Relaxed structures from a DFT study of an adlayer of SiF on Rh(211)

They can include metastable forms and reference structures, such as a clean host or a free molecule. Learned potentials proposed many of the starting structures, and made any amorphous part.

A slab (F13Rh72Si13), relaxed in rev-vdW-DF2 with the first 36 atoms held:
98
Lattice="10.4379 0 0 -2.0876 10.227 0 0 0 25" pbc="T T F"
Rh 9.394 0.852 6
Rh 7.307 2.557 6
Rh 5.219 4.261 6
Rh 3.131 5.966 6
Rh 1.044 7.67 6
Rh -1.044 9.375 6
Rh 3.479 0 6.778
Rh 1.392 1.704 6.778
Rh -0.696 3.409 6.778
Rh 7.654 5.114 6.778
Rh 5.567 6.818 6.778
Rh 3.479 8.523 6.778
Rh 5.915 0.852 7.556
Rh 3.827 2.557 7.556
Rh 1.74 4.261 7.556
Rh -0.348 5.966 7.556
Rh 8.002 7.67 7.556
Rh 5.915 9.375 7.556
Rh 0 0 8.334
Rh 8.35 1.704 8.334
Rh 6.263 3.409 8.334
Rh 4.175 5.114 8.334
Rh 2.088 6.818 8.334
Rh 0 8.523 8.334
Rh 2.436 0.852 9.112
Rh 0.348 2.557 9.112
Rh 8.698 4.261 9.112
Rh 6.611 5.966 9.112
Rh 4.523 7.67 9.112
Rh 2.436 9.375 9.112
Rh 6.959 0 9.89
Rh 4.871 1.704 9.89
Rh 2.783 3.409 9.89
Rh 0.696 5.114 9.89
Rh -1.392 6.818 9.89
Rh 6.959 8.523 9.89
Rh 9.39 0.848 10.61
Rh 7.307 2.559 10.607
Rh 5.211 4.269 10.584
Rh 3.136 5.962 10.632
Rh 1.043 7.656 10.622
Rh -1.049 9.364 10.614
Rh 1.389 1.703 11.445
Rh -0.684 3.415 11.45
Rh 7.652 5.122 11.442
Rh 1.394 10.219 11.443
Rh 5.583 6.801 11.453
Rh 3.481 8.515 11.461
Rh 5.896 0.842 12.197
Rh 3.817 2.555 12.2
Rh 1.732 4.243 12.218
Rh -0.365 5.947 12.21
Rh 7.984 7.651 12.202
Rh 5.896 9.358 12.185
Rh 6.22 3.441 12.881
Rh 10.43 0.003 12.968
Rh 8.329 1.722 12.96
Rh 4.22 5.063 12.952
Rh 2.12 6.773 13.03
Rh 0.015 8.52 12.97
Rh 2.383 0.783 13.835
Rh 8.638 4.235 13.787
Rh 0.25 2.48 13.914
Rh 4.533 7.535 13.872
Rh 2.411 9.298 13.875
Rh 7 0.119 14.644
Rh 0.662 5.173 14.648
Rh -1.375 6.863 14.636
Rh 6.987 8.591 14.576
Rh 4.905 1.83 14.722
Rh 2.791 3.515 14.721
Si 7.129 2.684 14.885
Si 9.286 0.782 15.008
Si 3.268 5.848 15.024
Si 0.972 7.559 14.961
Si -1.135 9.257 14.958
Rh 6.339 5.109 15.196
Si 2.9 1.525 15.905
Si 5.116 8.399 15.903
Si 3.021 10.129 15.947
Si 0.811 3.324 15.962
Si 4.716 3.776 16.081
Si 7.355 6.981 16.192
Si -0.779 5.498 16.502
F 1.212 7.941 16.512
F -0.923 9.528 16.54
F 9.517 0.94 16.603
F 3.188 6.188 16.616
F 7.676 2.738 16.89
Si 7.613 4.443 17.044
F 2.667 1.267 17.455
F 0.521 3.038 17.507
F 4.887 8.095 17.452
F 2.812 9.88 17.504
F 4.55 3.576 17.666
F 7.556 7.312 17.755
F -0.097 6.034 17.855
F 7.154 4.519 18.568

A slab (F14Rh72Si14), relaxed in rev-vdW-DF2 with the first 36 atoms held:
100
Lattice="10.4379 0 0 -2.0876 10.227 0 0 0 25" pbc="T T F"
Rh 9.394 0.852 6
Rh 7.307 2.557 6
Rh 5.219 4.261 6
Rh 3.131 5.966 6
Rh 1.044 7.67 6
Rh -1.044 9.375 6
Rh 3.479 0 6.778
Rh 1.392 1.704 6.778
Rh -0.696 3.409 6.778
Rh 7.654 5.114 6.778
Rh 5.567 6.818 6.778
Rh 3.479 8.523 6.778
Rh 5.915 0.852 7.556
Rh 3.827 2.557 7.556
Rh 1.74 4.261 7.556
Rh -0.348 5.966 7.556
Rh 8.002 7.67 7.556
Rh 5.915 9.375 7.556
Rh 0 0 8.334
Rh 8.35 1.704 8.334
Rh 6.263 3.409 8.334
Rh 4.175 5.114 8.334
Rh 2.088 6.818 8.334
Rh 0 8.523 8.334
Rh 2.436 0.852 9.112
Rh 0.348 2.557 9.112
Rh 8.698 4.261 9.112
Rh 6.611 5.966 9.112
Rh 4.523 7.67 9.112
Rh 2.436 9.375 9.112
Rh 6.959 0 9.89
Rh 4.871 1.704 9.89
Rh 2.783 3.409 9.89
Rh 0.696 5.114 9.89
Rh -1.392 6.818 9.89
Rh 6.959 8.523 9.89
Rh 9.403 0.846 10.615
Rh 7.299 2.549 10.604
Rh 5.21 4.25 10.606
Rh 3.126 5.957 10.604
Rh 1.036 7.678 10.614
Rh -1.044 9.374 10.586
Rh 7.655 5.111 11.439
Rh 5.564 6.818 11.439
Rh 3.471 0.007 11.468
Rh 1.4 1.698 11.469
Rh -0.689 3.407 11.451
Rh 3.477 8.529 11.451
Rh 5.89 0.821 12.207
Rh 3.809 2.535 12.207
Rh 1.714 4.232 12.206
Rh -0.368 5.96 12.2
Rh 8.002 7.669 12.199
Rh 5.913 9.354 12.201
Rh 8.379 1.684 12.95
Rh 2.062 6.84 12.947
Rh -0.047 8.578 12.94
Rh -2.023 10.193 12.941
Rh 6.272 3.409 12.952
Rh 4.174 5.123 12.951
Rh 6.557 5.898 13.842
Rh 0.369 2.425 13.917
Rh 8.676 4.165 13.853
Rh 4.433 7.627 13.855
Rh 2.303 9.365 13.914
Rh 6.991 0.074 14.647
Rh 4.929 1.752 14.621
Rh 2.82 3.48 14.62
Rh 0.764 5.164 14.649
Rh -1.341 6.866 14.733
Rh 6.996 8.582 14.732
Si 9.423 0.697 14.872
Si 7.262 2.463 14.941
Si 5.14 4.165 14.938
Si 3.049 5.908 14.944
Si 0.886 7.673 14.872
Rh 1.975 0.275 15.389
Si 9.319 4.875 15.921
Si 7.108 6.577 15.923
Si 5.004 8.401 15.923
Si -1.518 8.793 16.061
Si 3.386 2.019 16.269
Si 1.309 3.754 16.449
Si 5.506 0.329 16.452
F 7.458 2.797 16.515
F 5.343 4.409 16.531
F 3.337 6.161 16.52
F 9.492 1.165 16.78
F 1.336 7.832 16.808
Si 0.748 1.539 16.957
Si 1.364 9.557 16.971
F 9.124 4.576 17.48
F 6.897 6.312 17.475
F 4.749 8.152 17.482
F -1.679 8.6 17.653
F 6.184 0.821 17.827
F 3.6 2.276 17.844
F 1.65 4.513 17.828
F 0.832 1.177 18.509
F 0.986 9.593 18.52

A slab (F14Rh72Si14), relaxed in rev-vdW-DF2 with the first 36 atoms held:
100
Lattice="10.4379 0 0 -2.0876 10.227 0 0 0 25" pbc="T T F"
Rh 9.394 0.852 6
Rh 7.307 2.557 6
Rh 5.219 4.261 6
Rh 3.131 5.966 6
Rh 1.044 7.67 6
Rh -1.044 9.375 6
Rh 3.479 0 6.778
Rh 1.392 1.704 6.778
Rh -0.696 3.409 6.778
Rh 7.654 5.114 6.778
Rh 5.567 6.818 6.778
Rh 3.479 8.523 6.778
Rh 5.915 0.852 7.556
Rh 3.827 2.557 7.556
Rh 1.74 4.261 7.556
Rh -0.348 5.966 7.556
Rh 8.002 7.67 7.556
Rh 5.915 9.375 7.556
Rh 0 0 8.334
Rh 8.35 1.704 8.334
Rh 6.263 3.409 8.334
Rh 4.175 5.114 8.334
Rh 2.088 6.818 8.334
Rh 0 8.523 8.334
Rh 2.436 0.852 9.112
Rh 0.348 2.557 9.112
Rh 8.698 4.261 9.112
Rh 6.611 5.966 9.112
Rh 4.523 7.67 9.112
Rh 2.436 9.375 9.112
Rh 6.959 0 9.89
Rh 4.871 1.704 9.89
Rh 2.783 3.409 9.89
Rh 0.696 5.114 9.89
Rh -1.392 6.818 9.89
Rh 6.959 8.523 9.89
Rh 9.403 0.846 10.614
Rh 7.299 2.549 10.604
Rh 5.21 4.25 10.606
Rh 3.126 5.957 10.604
Rh 1.036 7.677 10.614
Rh -1.044 9.374 10.585
Rh 7.655 5.111 11.439
Rh 5.564 6.818 11.439
Rh 3.471 0.007 11.468
Rh 1.4 1.698 11.469
Rh -0.689 3.407 11.451
Rh 3.476 8.529 11.451
Rh 5.891 0.821 12.206
Rh 3.809 2.534 12.207
Rh 1.714 4.231 12.206
Rh -0.368 5.96 12.2
Rh 8.002 7.669 12.199
Rh 5.913 9.354 12.2
Rh 8.378 1.683 12.949
Rh 2.061 6.841 12.948
Rh -0.047 8.578 12.94
Rh -2.024 10.193 12.94
Rh 6.272 3.409 12.951
Rh 4.173 5.122 12.951
Rh 6.555 5.898 13.843
Rh 0.367 2.425 13.915
Rh 8.675 4.165 13.854
Rh 4.433 7.627 13.855
Rh 2.302 9.367 13.917
Rh 6.992 0.075 14.648
Rh 4.931 1.752 14.621
Rh 2.819 3.478 14.621
Rh 0.763 5.162 14.648
Rh -1.341 6.866 14.732
Rh 6.996 8.582 14.732
Si 9.426 0.697 14.873
Si 7.263 2.463 14.942
Si 5.14 4.165 14.938
Si 3.049 5.906 14.943
Si 0.885 7.67 14.871
Rh 1.969 0.278 15.389
Si 9.318 4.877 15.922
Si 7.109 6.576 15.923
Si 5.002 8.401 15.922
Si -1.518 8.793 16.06
Si 3.387 2.018 16.269
Si 5.504 0.328 16.451
F 7.458 2.797 16.517
Si 1.309 3.755 16.451
F 5.34 4.41 16.532
F 3.336 6.162 16.518
F 9.493 1.167 16.788
F 1.333 7.831 16.797
Si 0.746 1.541 16.962
Si 1.361 9.559 16.965
F 9.123 4.577 17.481
F 6.894 6.313 17.475
F 4.748 8.151 17.482
F -1.678 8.599 17.652
F 6.182 0.818 17.827
F 3.598 2.277 17.844
F 1.651 4.515 17.828
F 0.836 1.179 18.513
F 0.985 9.583 18.516

A slab (F14Rh72Si14), relaxed in rev-vdW-DF2 with the first 36 atoms held:
100
Lattice="10.4379 0 0 -2.0876 10.227 0 0 0 25" pbc="T T F"
Rh 9.394 0.852 6
Rh 7.307 2.557 6
Rh 5.219 4.261 6
Rh 3.131 5.966 6
Rh 1.044 7.67 6
Rh -1.044 9.375 6
Rh 3.479 0 6.778
Rh 1.392 1.704 6.778
Rh -0.696 3.409 6.778
Rh 7.654 5.114 6.778
Rh 5.567 6.818 6.778
Rh 3.479 8.523 6.778
Rh 5.915 0.852 7.556
Rh 3.827 2.557 7.556
Rh 1.74 4.261 7.556
Rh -0.348 5.966 7.556
Rh 8.002 7.67 7.556
Rh 5.915 9.375 7.556
Rh 0 0 8.334
Rh 8.35 1.704 8.334
Rh 6.263 3.409 8.334
Rh 4.175 5.114 8.334
Rh 2.088 6.818 8.334
Rh 0 8.523 8.334
Rh 2.436 0.852 9.112
Rh 0.348 2.557 9.112
Rh 8.698 4.261 9.112
Rh 6.611 5.966 9.112
Rh 4.523 7.67 9.112
Rh 2.436 9.375 9.112
Rh 6.959 0 9.89
Rh 4.871 1.704 9.89
Rh 2.783 3.409 9.89
Rh 0.696 5.114 9.89
Rh -1.392 6.818 9.89
Rh 6.959 8.523 9.89
Rh 9.391 0.848 10.604
Rh 7.299 2.56 10.618
Rh 5.216 4.25 10.611
Rh 3.13 5.964 10.613
Rh 1.033 7.675 10.613
Rh -1.041 9.363 10.583
Rh 3.461 0.014 11.449
Rh 1.401 1.696 11.437
Rh -0.69 3.429 11.439
Rh 7.63 5.124 11.466
Rh 5.566 6.818 11.465
Rh 3.485 8.526 11.461
Rh 5.911 0.835 12.181
Rh 3.824 2.535 12.196
Rh 1.733 4.236 12.188
Rh -0.381 5.961 12.203
Rh 7.984 7.65 12.248
Rh 5.915 9.341 12.231
Rh 8.369 1.709 12.938
Rh 4.22 5.115 12.939
Rh -0.055 8.574 12.943
Rh -2.041 10.195 12.878
Rh 6.24 3.453 13.012
Rh 2.04 6.845 12.957
Rh 0.319 2.518 13.746
Rh 2.324 9.334 13.831
Rh 8.617 4.19 13.851
Rh 4.447 7.609 13.931
Rh 6.393 5.888 14.51
Rh 7.121 0.061 14.636
Rh 4.939 1.687 14.559
Rh 2.839 3.402 14.633
Rh 0.745 5.072 14.618
Rh -1.245 6.868 14.711
Si 2.972 5.777 14.782
Si 9.586 0.758 14.862
Rh 7.151 8.652 14.875
Si 7.249 2.435 14.961
Si 0.957 7.708 14.963
Rh 1.745 0.553 15.105
Si 5.079 4.034 15.148
Si 3.099 9.975 15.848
Si 9.315 4.81 15.897
Si -1.226 8.91 15.988
Si 3.375 1.758 16.219
Si 7.556 6.781 16.289
Si 4.966 6.966 16.293
Si 1.4 3.8 16.488
F 3.29 6.201 16.457
F 7.376 2.684 16.556
F 1.289 7.738 16.563
Si 5.595 9.152 16.564
F 9.546 1.364 16.742
F 5.159 4.051 16.775
Si 0.809 1.601 16.979
F 9.147 4.399 17.436
F 2.842 9.677 17.404
F -1.181 8.764 17.592
F 3.596 1.957 17.795
F 1.804 4.589 17.829
F 5.2 6.381 17.791
F 7.715 6.651 17.864
F 5.899 9.767 18.008
F 0.877 1.138 18.499

A slab (F14Rh72Si14), relaxed in rev-vdW-DF2 with the first 36 atoms held:
100
Lattice="10.4379 0 0 -2.0876 10.227 0 0 0 25" pbc="T T F"
Rh 9.394 0.852 6
Rh 7.307 2.557 6
Rh 5.219 4.261 6
Rh 3.131 5.966 6
Rh 1.044 7.67 6
Rh -1.044 9.375 6
Rh 3.479 0 6.778
Rh 1.392 1.704 6.778
Rh -0.696 3.409 6.778
Rh 7.654 5.114 6.778
Rh 5.567 6.818 6.778
Rh 3.479 8.523 6.778
Rh 5.915 0.852 7.556
Rh 3.827 2.557 7.556
Rh 1.74 4.261 7.556
Rh -0.348 5.966 7.556
Rh 8.002 7.67 7.556
Rh 5.915 9.375 7.556
Rh 0 0 8.334
Rh 8.35 1.704 8.334
Rh 6.263 3.409 8.334
Rh 4.175 5.114 8.334
Rh 2.088 6.818 8.334
Rh 0 8.523 8.334
Rh 2.436 0.852 9.112
Rh 0.348 2.557 9.112
Rh 8.698 4.261 9.112
Rh 6.611 5.966 9.112
Rh 4.523 7.67 9.112
Rh 2.436 9.375 9.112
Rh 6.959 0 9.89
Rh 4.871 1.704 9.89
Rh 2.783 3.409 9.89
Rh 0.696 5.114 9.89
Rh -1.392 6.818 9.89
Rh 6.959 8.523 9.89
Rh 9.4 0.863 10.596
Rh 7.308 2.558 10.602
Rh 5.215 4.252 10.622
Rh 3.123 5.96 10.622
Rh 1.044 7.671 10.602
Rh -1.034 9.383 10.596
Rh 3.481 0.005 11.484
Rh 1.396 1.71 11.493
Rh -0.692 3.411 11.484
Rh 7.658 5.102 11.479
Rh 5.564 6.814 11.467
Rh 3.468 8.524 11.478
Rh 8.004 7.662 12.133
Rh 5.906 9.375 12.133
Rh 5.889 0.857 12.172
Rh 3.808 2.54 12.232
Rh 1.727 4.239 12.233
Rh -0.338 5.941 12.172
Rh 0.009 0.012 12.91
Rh 8.369 1.735 12.93
Rh 0.027 8.545 12.93
Rh 6.291 3.407 12.976
Rh 4.178 5.116 12.976
Rh 2.081 6.845 12.975
Rh 6.58 5.892 14.044
Rh 4.458 7.625 14.043
Rh 2.288 0.719 14.133
Rh 0.245 2.379 14.148
Rh 8.611 4.075 14.269
Rh 2.272 9.251 14.267
Rh 6.983 0.053 14.428
Rh -1.345 6.852 14.428
Rh 6.991 8.563 14.425
Rh 4.91 1.742 14.65
Rh 0.724 5.16 14.648
Rh 2.885 3.536 14.888
Si 5.173 4.16 14.922
Si 3.042 5.901 14.922
Si 9.199 0.613 14.983
Si -1.238 9.137 14.975
Si 7.141 2.325 15.084
Si 0.849 7.462 15.084
Si 5.897 7.221 15.846
Si 8.042 5.563 15.913
Si 3.844 8.992 15.912
Si 3.511 0.226 16.1
Si 1.531 1.864 16.12
Si -0.483 3.485 16.106
F 5.468 4.485 16.524
F 3.301 6.257 16.523
F 9.249 0.735 16.604
F -1.121 9.218 16.595
Si 3.936 2.417 16.675
F 7.138 2.443 16.704
Si 1.578 4.343 16.675
F 0.964 7.483 16.704
F 5.776 7.073 17.423
F 7.935 5.517 17.495
F 3.821 8.877 17.494
F 1.096 1.352 17.591
F 9.309 3.275 17.558
F 1.355 9.779 17.553
F 4.312 2.835 18.161
F 1.918 4.797 18.159
